Relaxed structures from a DFT study of F on O's site in amorphous In-Ga-Zn oxide (In:Ga:Zn = 1:1:2)

They can include metastable forms and reference structures, such as a clean host or a free molecule. Learned potentials proposed many of the starting structures, and made any amorphous part.

A periodic cell (FGa18In18O89Zn36, charge +1), relaxed in r2SCAN:
162
Lattice="12.6079 0 0 0 12.6079 0 0 0 12.6079" pbc="T T T"
O 1.571 6.292 0.111
O 5.135 9.857 0.116
O 3.288 11.984 0.06
O 9.931 0.017 0.162
O 10.9 9.563 0.161
Zn 9.198 10.801 0.199
O 11.429 6.736 0.269
O 8.168 9.119 0.297
Zn 5.4 11.951 0.265
O 1.448 9.989 0.423
In 9.474 7.408 0.634
Ga 6.157 6.553 0.844
O 7.347 11.856 0.77
O 2.507 3.282 0.851
O 7.855 5.83 0.903
Zn 11.732 0.372 1.034
In 2.559 1.086 0.985
Ga 12.405 9.76 1.216
Zn 3.445 10.218 1.249
Ga 8.506 0.608 1.324
Zn 3 6.754 1.287
O 8.081 2.375 1.443
Ga 10.781 3.809 1.487
O 12.514 4.544 1.542
Ga 0.205 6.408 1.498
Zn 6.713 9.953 1.454
O 4.565 1.508 1.65
O 4.63 5.793 1.665
In 4.605 3.648 1.772
O 11.37 2.101 1.863
O 6.237 7.916 2.148
O 12.08 11.339 2.102
O 3.319 8.461 2.301
O 12.504 8.322 2.388
O 9.546 7.989 2.619
O 4.695 11.226 2.574
In 1.083 3.253 2.709
O 9.855 4.748 2.724
Zn 7.985 5.061 2.738
O 1.423 1.18 2.768
O 1.647 6.307 2.802
O 9.402 0.2 2.882
Ga 4.906 0.385 3.121
O 6.269 3.959 3.193
Zn 7.39 2.327 3.31
Ga 4.744 7.727 3.267
Zn 1.631 8.256 3.372
O 7.346 10.286 3.35
O 3.091 3.601 3.539
O 6.607 0.638 3.707
In 7.74 8.3 3.733
In 10.555 1.732 3.798
Ga 10.916 8.249 3.806
Ga 12.185 11.275 3.929
Zn 8.125 11.947 4.003
O 12.086 3.386 4.165
Zn 2.643 5.367 4.188
Zn 10.931 5.021 4.262
O 7.505 6.245 4.289
Zn 5.588 10.652 4.34
Ga 1.812 0.464 4.469
O 3.675 0.676 4.47
O 8.835 2.664 4.541
O 11.732 6.757 4.476
O 1.36 11.278 4.53
O 4.304 6.4 4.6
O 5.441 8.741 4.645
O 11.787 0.281 4.688
O 11.252 9.868 4.66
In 5.896 4.979 5.006
Zn 3.629 2.461 5.238
O 1.829 8.387 5.248
O 9.232 8.265 5.264
O 1.661 1.866 5.799
O 1.455 5.019 5.783
O 8.917 11.81 5.814
In 0.579 6.925 5.966
O 5.723 11.638 5.999
In 0.1 3.225 6.104
O 10.16 4.887 6.078
In 8.744 6.43 6.073
Zn 9.762 10.001 6.062
Zn 1.902 10.193 6.112
O 4.595 3.852 6.229
Zn 10.68 0.031 6.281
In 4.403 7.972 6.343
O 10.774 1.982 6.537
In 8.841 3.188 6.529
O 7.257 4.904 6.684
Zn 7.279 12.541 6.74
O 3.75 9.862 6.874
Zn 3.101 4.913 7.02
Ga 4.252 11.989 7.05
O 4.206 1.295 7.25
O 6.36 7.863 7.319
O 2.271 11.99 7.276
O 7.308 1.836 7.378
O 3.051 6.808 7.501
O 11.833 7.062 7.532
Zn 5.513 2.653 7.7
O 11.084 11.423 7.766
In 2.226 1.456 7.933
Zn 10.946 5.296 7.906
O 9.204 9.493 7.914
O 12.226 3.805 8.025
Zn 7.185 9.447 8.025
O 1.17 9.603 8.076
O 9.048 6.496 8.222
O 2.423 3.648 8.336
In 6.844 6.146 8.43
O 7.542 11.396 8.392
Zn 10.241 8.019 8.541
In 11.039 1.995 8.628
O 9.381 3.459 8.616
In 0.397 11.493 8.716
O 0.33 1.007 8.791
Zn 0.477 7.989 8.757
Ga 9.429 11.303 8.772
In 3.15 9.989 8.892
O 4.591 11.553 8.881
O 9.512 0.558 9.243
Zn 8.037 2.061 9.189
Zn 0.917 4.557 9.23
O 5.002 5.708 9.215
O 5.478 3.07 9.683
In 3.208 6.582 9.68
O 1.105 6.443 9.79
Zn 6.293 11.526 9.833
Zn 3.56 3.223 9.902
Zn 9.154 5.084 9.883
O 11.545 8.352 10.002
O 11.055 5.278 10.096
O 6.477 9.437 10.093
O 2.636 1.58 10.209
O 2.204 11.373 10.164
O 7.364 5.242 10.276
O 3.662 8.525 10.269
Zn 3.737 0.012 10.454
O 9.466 10.487 10.52
Zn 0.705 1.59 10.775
O 11.303 2.088 10.754
Ga 5.597 4.857 10.81
O 12.353 11.185 10.751
Zn 8.12 9.08 10.958
Ga 11.163 9.86 10.973
O 5.592 0.197 11.124
O 8.052 2.184 11.113
O 0.654 3.794 11.134
O 3.405 4.835 11.05
Zn 12.068 6.735 11.062
F 9.161 7.394 11.066
Zn 9.658 1.012 11.171
Ga 11.372 3.853 11.24
Zn 6.105 2.038 11.298
Ga 5.21 8.7 11.286
O 5.535 6.938 11.781
Ga 1.399 11.387 11.821
Ga 1.97 4.55 12.209
O 5.863 3.784 12.385
O 0.789 0.506 12.458
O 10.023 4.044 12.451
Zn 7.994 3.67 12.563

A periodic cell (FGa18In18O89Zn36, charge +1), relaxed in HSE06:
162
Lattice="12.6079 0 0 0 12.6079 0 0 0 12.6079" pbc="T T T"
O 1.575 6.272 0.125
O 5.138 9.866 0.124
O 3.292 12.006 0.078
O 9.928 0.024 0.16
O 10.932 9.585 0.15
Zn 9.238 10.798 0.219
Zn 5.4 11.943 0.238
O 11.421 6.739 0.28
O 8.197 9.127 0.318
O 1.461 10.009 0.435
In 9.461 7.389 0.643
O 2.501 3.276 0.846
O 7.34 11.854 0.773
O 7.847 5.857 0.918
Ga 6.142 6.559 0.851
Zn 11.736 0.374 1.035
In 2.557 1.094 0.996
Ga 12.419 9.777 1.217
Ga 8.498 0.599 1.319
Zn 2.999 6.746 1.312
Zn 3.455 10.229 1.269
O 8.07 2.359 1.444
Ga 10.776 3.8 1.487
Ga 0.204 6.394 1.489
Zn 6.728 9.959 1.457
O 12.503 4.537 1.561
O 4.623 5.76 1.635
O 4.548 1.526 1.672
In 4.598 3.645 1.776
O 11.36 2.098 1.871
O 12.087 11.345 2.111
O 6.219 7.906 2.171
O 3.321 8.456 2.322
O 12.495 8.338 2.384
O 9.539 7.984 2.616
O 4.672 11.232 2.608
In 1.073 3.25 2.71
O 9.834 4.717 2.719
Zn 7.97 5.067 2.736
O 1.425 1.19 2.77
O 1.626 6.321 2.806
O 9.392 0.195 2.872
Ga 4.901 0.39 3.127
O 6.257 3.949 3.205
Zn 7.39 2.319 3.316
Ga 4.741 7.751 3.302
Zn 1.624 8.263 3.373
O 7.335 10.268 3.36
O 3.057 3.62 3.528
O 6.6 0.63 3.706
In 7.744 8.291 3.726
In 10.546 1.72 3.787
Ga 10.934 8.259 3.761
Ga 12.174 11.279 3.936
Zn 8.121 11.939 3.993
O 12.087 3.38 4.172
Zn 2.638 5.388 4.188
Zn 10.911 5.001 4.251
O 7.491 6.244 4.29
Zn 5.582 10.65 4.355
Ga 1.817 0.467 4.468
O 3.667 0.698 4.466
O 8.843 2.638 4.548
O 11.687 6.752 4.455
O 4.309 6.403 4.599
O 11.227 9.866 4.636
O 1.34 11.295 4.55
O 11.754 0.278 4.684
O 5.435 8.742 4.683
In 5.889 4.983 5
Zn 3.602 2.487 5.216
O 9.185 8.258 5.274
O 1.74 8.393 5.252
O 1.65 1.866 5.801
O 1.443 5.039 5.782
O 8.912 11.804 5.809
In 0.522 6.913 5.927
Zn 9.733 9.989 6.041
O 5.703 11.651 6.008
In 0.101 3.221 6.1
O 10.133 4.89 6.065
In 8.725 6.427 6.069
Zn 1.892 10.181 6.126
O 4.59 3.856 6.209
Zn 10.669 0.032 6.289
In 4.449 7.979 6.39
O 10.78 1.984 6.548
In 8.851 3.181 6.521
O 7.245 4.912 6.677
Zn 7.277 12.531 6.741
O 3.734 9.844 6.887
Zn 3.095 4.924 7.016
Ga 4.243 11.997 7.062
O 4.197 1.294 7.271
O 2.275 11.993 7.286
O 7.317 1.843 7.365
O 6.378 7.857 7.356
O 3.117 6.807 7.516
O 11.843 7.053 7.528
Zn 5.517 2.646 7.678
O 11.099 11.437 7.778
In 2.225 1.46 7.928
Zn 10.935 5.288 7.885
O 9.226 9.497 7.915
O 12.23 3.812 8.007
Zn 7.219 9.438 8.056
O 1.17 9.616 8.103
O 9.052 6.488 8.21
O 2.414 3.651 8.321
In 6.848 6.126 8.43
O 7.563 11.398 8.398
Zn 10.253 8.012 8.526
In 11.055 1.999 8.622
O 9.397 3.459 8.597
In 0.406 11.503 8.722
O 0.339 1.009 8.784
Zn 0.481 7.985 8.756
Ga 9.447 11.304 8.77
In 3.144 9.992 8.897
O 4.591 11.538 8.877
O 9.532 0.563 9.231
Zn 8.068 2.052 9.168
Zn 0.915 4.568 9.226
O 5.019 5.71 9.237
O 5.477 3.069 9.669
In 3.232 6.586 9.686
O 1.133 6.45 9.785
Zn 6.292 11.512 9.823
Zn 3.557 3.236 9.878
Zn 9.163 5.078 9.863
O 11.549 8.351 10.001
O 11.065 5.271 10.1
O 6.496 9.445 10.117
O 2.641 1.587 10.186
O 2.221 11.374 10.174
O 7.375 5.233 10.264
O 3.683 8.529 10.255
Zn 3.742 0.022 10.431
O 9.489 10.491 10.516
O 11.313 2.093 10.736
O 12.38 11.179 10.746
Zn 0.718 1.594 10.771
Ga 5.619 4.824 10.794
O 3.403 4.834 11.041
Zn 8.141 9.097 10.984
Ga 11.183 9.864 10.964
O 5.592 0.195 11.108
O 8.057 2.17 11.095
O 0.655 3.796 11.134
Zn 12.054 6.739 11.061
F 9.157 7.398 11.083
Zn 9.672 1.01 11.159
Ga 11.378 3.848 11.236
Zn 6.112 2.032 11.271
Ga 5.216 8.711 11.291
O 5.545 6.967 11.796
Ga 1.42 11.398 11.827
Ga 1.98 4.543 12.2
O 5.875 3.773 12.369
O 10.033 4.024 12.448
O 0.799 0.51 12.458
Zn 7.996 3.631 12.554

A periodic cell (FGa18In18O89Zn36, charge -1), relaxed in r2SCAN:
162
Lattice="12.6079 0 0 0 12.6079 0 0 0 12.6079" pbc="T T T"
O 3.29 12.036 0.035
O 1.553 6.283 0.094
O 9.922 0.006 0.164
O 11.376 6.682 0.243
O 10.955 9.544 0.152
Zn 5.382 11.989 0.237
O 5.08 9.948 0.288
Zn 9.293 10.783 0.263
O 8.214 9.171 0.4
O 1.503 10.025 0.429
In 9.459 7.393 0.679
O 2.472 3.271 0.834
Ga 6.144 6.557 0.805
O 7.281 11.882 0.797
O 7.844 5.831 0.893
Zn 11.744 0.314 1.016
In 2.548 1.1 0.989
Ga 12.46 9.714 1.203
Ga 8.469 0.594 1.327
Zn 2.985 6.715 1.278
Zn 3.396 10.262 1.348
O 8.065 2.365 1.438
Ga 10.769 3.782 1.484
O 12.484 4.535 1.525
Ga 0.183 6.408 1.468
Zn 6.728 9.982 1.504
O 4.618 5.745 1.562
O 4.55 1.509 1.674
O 11.404 2.067 1.816
In 4.58 3.645 1.818
O 6.22 7.891 2.146
O 12.107 11.281 2.111
O 12.582 8.238 2.28
O 3.282 8.437 2.273
In 1.048 3.239 2.686
O 9.818 4.699 2.714
Zn 7.937 5.025 2.717
O 9.507 7.972 2.669
O 4.567 11.234 2.711
O 9.424 0.085 2.821
O 1.417 1.152 2.778
O 1.644 6.226 2.769
Ga 4.885 0.392 3.16
O 6.217 3.952 3.221
Ga 4.71 7.748 3.235
Zn 7.369 2.36 3.325
Zn 1.606 8.171 3.353
O 7.316 10.266 3.404
O 3.048 3.552 3.51
O 6.609 0.636 3.669
In 10.606 1.619 3.724
In 7.668 8.255 3.789
Ga 12.207 11.166 3.94
Ga 10.73 8.129 4.013
Zn 8.107 11.951 3.991
O 12.057 3.345 4.139
Zn 2.612 5.312 4.17
O 7.509 6.189 4.228
Zn 10.867 4.994 4.271
O 11.775 6.708 4.444
Zn 5.526 10.621 4.385
Ga 1.802 0.436 4.485
O 3.664 0.696 4.521
O 8.898 2.457 4.479
O 4.204 6.401 4.479
O 5.433 8.713 4.631
O 1.381 11.234 4.552
O 11.815 0.194 4.663
O 11.232 9.791 4.688
In 5.856 5.078 5.104
Zn 3.591 2.492 5.246
O 1.861 8.357 5.213
O 9.188 8.133 5.335
O 1.627 1.841 5.809
O 1.427 4.972 5.758
O 8.944 11.758 5.786
O 10.087 4.853 6.04
In 0.626 6.901 5.956
Zn 9.687 9.936 6.043
O 5.709 11.674 5.988
In 0.071 3.211 6.082
Zn 2.019 10.151 6.105
O 4.469 3.926 6.191
In 8.413 6.231 6.184
In 4.359 7.795 6.286
Zn 10.715 12.573 6.261
O 10.835 1.91 6.531
In 8.881 3.021 6.455
O 7.263 4.331 6.499
O 6.188 6.763 6.645
Zn 7.32 12.425 6.757
O 3.824 9.693 6.877
Ga 4.318 12.194 7.042
Zn 3.041 4.928 7.061
O 2.397 12.01 7.23
O 4.257 1.457 7.269
O 7.335 1.665 7.391
Zn 5.709 2.865 7.52
O 2.898 6.799 7.548
O 11.9 7.068 7.512
Zn 10.933 5.324 7.789
O 11.165 11.473 7.798
In 2.253 1.498 7.931
O 9.333 9.531 7.926
O 12.197 3.82 7.999
O 1.231 9.633 8.063
O 9.119 6.441 8.165
O 2.364 3.657 8.357
Zn 7.343 9.411 8.372
O 7.615 11.371 8.447
Zn 10.28 7.973 8.467
In 11.074 1.966 8.624
O 9.378 3.332 8.575
Zn 0.537 8.007 8.744
In 0.454 11.492 8.734
O 0.383 1.007 8.805
In 6.733 6.952 8.774
In 3.251 10.03 8.84
Ga 9.52 11.3 8.802
O 4.638 11.65 8.841
Zn 8.043 1.945 9.158
Zn 0.865 4.595 9.23
O 9.568 0.529 9.271
O 5.002 5.86 9.259
O 5.521 3.136 9.589
Zn 9.047 4.971 9.613
O 1.069 6.46 9.827
In 3.178 6.619 9.77
Zn 6.332 11.682 9.832
Zn 3.594 3.26 9.852
O 11.564 8.349 9.955
O 10.975 5.254 10.052
O 2.25 11.39 10.138
O 2.655 1.629 10.221
O 7.392 5.469 10.245
O 3.653 8.602 10.302
Zn 3.742 0.061 10.43
O 6.424 9.772 10.416
O 9.498 10.486 10.548
Ga 5.721 4.799 10.627
Zn 0.723 1.641 10.788
O 11.307 2.081 10.751
O 12.401 11.14 10.755
O 3.347 4.824 11.024
Zn 11.951 6.716 11.015
Ga 11.184 9.826 10.959
O 5.568 0.295 11.126
O 8.06 2.18 11.076
O 0.6 3.798 11.126
F 9.186 7.514 11.121
Zn 8.087 9.137 11.059
Zn 9.667 1.025 11.186
Ga 11.305 3.862 11.204
Zn 6.109 2.1 11.271
Ga 5.135 8.861 11.414
O 5.559 7.13 11.805
Ga 1.445 11.399 11.804
Ga 1.936 4.541 12.185
O 5.92 3.828 12.284
O 0.785 0.501 12.445
O 9.996 3.989 12.458
Zn 7.994 3.683 12.557

A periodic cell (FGa18In18O89Zn36, charge -1), relaxed in HSE06:
162
Lattice="12.6079 0 0 0 12.6079 0 0 0 12.6079" pbc="T T T"
O 3.256 12.113 0.018
O 1.541 6.253 0.109
Zn 5.254 12.032 0.136
O 9.921 12.552 0.139
O 11.045 9.499 0.171
O 11.326 6.668 0.252
O 5.066 9.974 0.283
O 1.578 10.091 0.471
In 9.461 7.527 0.686
O 8.421 9.511 0.747
Ga 6.142 6.596 0.811
Zn 11.737 0.374 0.854
O 2.429 3.288 0.856
O 7.874 6.006 0.94
O 7.015 12.042 0.858
In 2.522 1.14 1.001
Ga 8.418 0.528 1.196
Ga 12.568 9.648 1.173
Zn 2.989 6.646 1.304
Zn 9.833 10.8 1.312
Ga 0.161 6.376 1.442
Zn 3.433 10.212 1.394
O 8.156 2.302 1.454
Ga 10.709 3.758 1.482
O 12.415 4.518 1.542
O 4.639 5.684 1.521
Zn 6.705 10.177 1.565
O 4.497 1.546 1.718
O 11.339 2.033 1.778
In 4.527 3.643 1.94
O 11.914 11.166 2.075
O 6.184 7.916 2.165
O 0.056 8.179 2.225
O 3.279 8.376 2.295
In 1.04 3.28 2.693
Zn 7.925 5.109 2.682
O 9.538 7.975 2.708
O 9.382 12.405 2.656
O 1.373 1.177 2.761
O 9.744 4.545 2.777
O 1.636 6.13 2.768
O 4.539 11.203 2.761
Ga 4.875 0.368 3.145
O 6.235 3.947 3.218
Zn 7.375 2.353 3.289
Ga 4.713 7.752 3.274
Zn 1.615 8.079 3.363
O 3.021 3.546 3.543
O 7.292 10.278 3.484
In 10.576 1.522 3.619
O 6.568 0.661 3.698
In 7.662 8.265 3.753
Ga 12.178 11.122 3.921
Zn 8.053 12.01 4.02
O 12.053 3.31 4.115
Ga 10.68 8.091 4.111
Zn 10.883 4.967 4.236
Zn 2.616 5.312 4.218
O 7.483 6.219 4.226
Zn 5.499 10.592 4.435
Ga 1.784 0.437 4.45
O 3.634 0.684 4.49
O 8.883 2.171 4.493
O 4.216 6.387 4.492
O 11.766 6.689 4.453
O 1.342 11.238 4.504
O 11.746 0.15 4.597
O 5.431 8.689 4.675
O 11.212 9.766 4.694
In 5.862 5.067 5.092
O 1.788 8.352 5.212
Zn 3.584 2.456 5.274
O 9.15 8.122 5.347
O 1.595 1.824 5.792
O 1.413 4.979 5.773
O 8.943 11.769 5.782
O 10.059 4.827 5.985
In 0.607 6.892 5.968
Zn 9.643 9.94 6.033
O 5.682 11.696 5.986
In 0.06 3.204 6.054
Zn 1.996 10.139 6.089
O 4.476 3.919 6.172
In 8.381 6.212 6.184
In 4.415 7.774 6.336
Zn 10.72 12.592 6.253
In 8.901 2.984 6.394
O 7.297 4.29 6.4
O 10.872 1.919 6.52
O 6.205 6.707 6.678
Zn 7.305 12.415 6.756
O 3.797 9.661 6.853
Ga 4.279 12.194 7.012
Zn 3.052 4.923 7.068
O 4.215 1.455 7.24
O 2.375 12.004 7.192
O 7.336 1.667 7.356
Zn 5.712 2.837 7.479
O 11.918 7.083 7.52
O 2.963 6.787 7.57
Zn 10.932 5.345 7.703
O 11.209 11.432 7.732
In 2.219 1.502 7.904
O 9.328 9.529 7.912
O 12.198 3.854 7.962
O 9.184 6.434 8.115
O 1.23 9.633 8.084
O 2.336 3.656 8.334
O 7.632 11.384 8.437
O 9.382 3.331 8.523
Zn 10.269 7.992 8.503
Zn 7.386 9.412 8.506
In 11.099 2.017 8.599
Ga 9.554 11.3 8.711
In 0.446 11.48 8.744
O 0.373 0.992 8.782
In 6.708 6.999 8.817
Zn 0.508 8.026 8.788
In 3.245 10.01 8.812
O 4.624 11.62 8.785
O 9.629 0.539 9.132
Zn 8.1 1.911 9.104
Zn 0.852 4.624 9.227
O 5.018 5.856 9.303
O 5.525 3.136 9.522
Zn 9.085 4.981 9.542
Zn 3.596 3.292 9.812
O 1.094 6.483 9.842
In 3.205 6.627 9.8
Zn 6.309 11.683 9.779
O 11.531 8.375 9.995
O 10.986 5.239 10.071
O 2.269 11.381 10.116
O 2.643 1.651 10.154
O 7.446 5.504 10.176
Zn 3.721 0.087 10.311
O 3.742 8.615 10.257
O 6.545 9.851 10.532
O 9.592 10.655 10.47
Ga 5.827 4.762 10.565
Zn 0.725 1.654 10.748
O 11.291 2.054 10.726
O 12.459 11.114 10.777
O 5.513 0.31 11.024
O 8.083 1.999 11.035
O 3.301 4.81 11.005
Zn 11.912 6.725 11.025
Ga 11.153 9.881 10.997
Zn 9.711 0.81 11.076
O 0.574 3.78 11.122
Zn 6.121 2.076 11.172
Ga 11.281 3.828 11.199
F 9.027 7.868 11.255
Ga 5.203 8.893 11.408
Zn 8.196 9.764 11.478
O 5.54 7.165 11.829
Ga 1.502 11.424 11.796
O 6.06 3.802 12.176
Ga 1.915 4.527 12.166
O 0.791 0.521 12.418
O 9.972 3.961 12.447
Zn 8.039 3.482 12.485

A periodic cell (Ga18In18O90Zn36), relaxed in r2SCAN:
162
Lattice="12.6079 0 0 0 12.6079 0 0 0 12.6079" pbc="T T T"
Zn 7.874 3.671 0.004
Zn 9.059 10.948 0.017
O 1.629 6.25 0.105
O 3.276 11.991 0.085
O 9.895 0.078 0.152
O 10.933 9.623 0.174
O 5.112 9.883 0.153
Zn 5.348 11.983 0.241
O 11.555 6.825 0.279
O 8.134 9.295 0.321
O 1.477 9.993 0.428
In 9.697 7.792 0.592
O 2.491 3.267 0.843
O 7.266 11.968 0.772
O 7.707 5.591 0.868
Ga 6.136 6.512 0.856
Zn 11.711 0.387 1.005
In 2.536 1.084 1.006
Ga 12.442 9.803 1.233
Zn 3.01 6.771 1.298
Zn 3.44 10.223 1.293
Ga 8.487 0.644 1.35
Ga 10.736 3.826 1.441
O 8.094 2.41 1.488
O 12.489 4.526 1.515
Ga 0.251 6.363 1.484
Zn 6.695 10.026 1.478
O 4.535 1.486 1.69
O 4.599 5.774 1.686
O 11.335 2.117 1.826
In 4.574 3.632 1.783
O 12.11 11.388 2.094
O 6.239 7.881 2.154
O 3.318 8.453 2.35
O 12.488 8.411 2.447
O 9.543 7.989 2.614
O 4.654 11.198 2.649
In 1.048 3.252 2.704
O 9.823 4.706 2.718
Zn 7.96 5.052 2.72
O 1.398 1.185 2.781
O 1.62 6.321 2.805
O 9.4 0.191 2.884
Ga 4.88 0.365 3.16
O 6.212 3.926 3.23
Zn 7.354 2.326 3.335
Ga 4.756 7.709 3.292
Zn 1.612 8.264 3.405
O 7.333 10.293 3.36
O 3.038 3.624 3.536
O 6.59 0.626 3.717
In 7.731 8.294 3.719
In 10.562 1.734 3.78
Ga 10.921 8.283 3.794
Ga 12.19 11.27 3.919
Zn 8.119 11.953 4.016
O 12.073 3.39 4.161
Zn 2.62 5.393 4.207
Zn 10.879 5.004 4.251
O 7.512 6.227 4.285
O 11.665 6.749 4.446
Zn 5.588 10.628 4.376
Ga 1.766 0.468 4.491
O 3.636 0.688 4.494
O 8.826 2.618 4.534
O 1.361 11.264 4.529
O 4.3 6.395 4.622
O 11.812 0.285 4.665
O 5.501 8.704 4.669
O 11.223 9.897 4.667
In 5.901 4.974 5.026
Zn 3.577 2.493 5.209
O 9.212 8.282 5.25
O 1.702 8.358 5.282
O 1.616 1.894 5.799
O 1.429 5.04 5.792
O 8.917 11.811 5.823
In 0.444 6.895 5.98
O 5.716 11.657 6.002
In 0.042 3.271 6.126
O 10.161 4.866 6.074
In 8.772 6.432 6.062
Zn 9.744 9.993 6.084
Zn 1.898 10.15 6.108
O 4.574 3.843 6.219
Zn 10.695 0.014 6.255
In 4.528 7.94 6.412
O 10.808 1.96 6.496
In 8.844 3.155 6.504
O 7.275 4.865 6.677
O 3.756 9.814 6.85
Zn 7.282 12.542 6.774
Zn 3.087 4.923 7.005
Ga 4.235 12 7.031
O 2.268 11.981 7.248
O 4.182 1.292 7.268
O 7.302 1.836 7.402
O 6.448 7.79 7.379
O 3.157 6.789 7.536
O 11.802 6.992 7.603
Zn 5.511 2.636 7.657
O 11.091 11.455 7.78
In 2.193 1.463 7.901
O 9.264 9.486 7.951
O 12.185 3.81 8.063
Zn 10.648 5.141 8.135
Zn 7.256 9.382 8.066
O 1.182 9.6 8.072
O 9.055 6.519 8.185
O 2.409 3.653 8.312
O 7.55 11.352 8.378
O 9.432 3.43 8.533
In 7.005 6.017 8.498
In 11.021 1.947 8.603
Zn 10.27 7.982 8.612
Zn 0.498 7.962 8.72
In 0.403 11.477 8.725
O 0.327 0.99 8.793
Ga 9.432 11.317 8.787
O 4.589 11.528 8.846
In 3.162 9.96 8.873
O 9.475 0.569 9.245
Zn 8.018 2.259 9.231
Zn 0.905 4.601 9.185
O 5.122 5.724 9.262
O 5.486 3.042 9.652
In 3.291 6.571 9.69
Zn 3.563 3.206 9.848
O 1.172 6.45 9.784
Zn 6.294 11.495 9.808
O 11.632 8.397 10.008
O 6.48 9.462 10.133
O 2.629 1.575 10.181
O 11.017 5.343 10.174
O 2.218 11.35 10.16
O 7.442 5.032 10.344
O 3.681 8.529 10.28
Zn 3.73 0.012 10.372
O 9.458 10.517 10.544
O 11.295 2.082 10.746
Zn 0.703 1.596 10.763
Ga 5.619 4.775 10.811
O 12.362 11.204 10.767
Zn 9.151 5.619 10.857
O 3.427 4.807 11.009
Zn 8.11 8.953 10.952
Ga 11.161 9.877 10.968
O 5.56 0.164 11.075
Zn 9.616 1.058 11.149
O 0.664 3.785 11.1
Zn 12.158 6.768 11.058
O 8.004 2.189 11.16
Ga 11.376 3.848 11.182
O 9.249 7.477 11.189
Zn 6.064 1.986 11.29
Ga 5.214 8.725 11.324
O 5.535 6.967 11.808
Ga 1.422 11.395 11.821
Ga 1.998 4.519 12.17
O 5.731 3.677 12.381
O 10.006 4.116 12.387
O 0.787 0.513 12.45
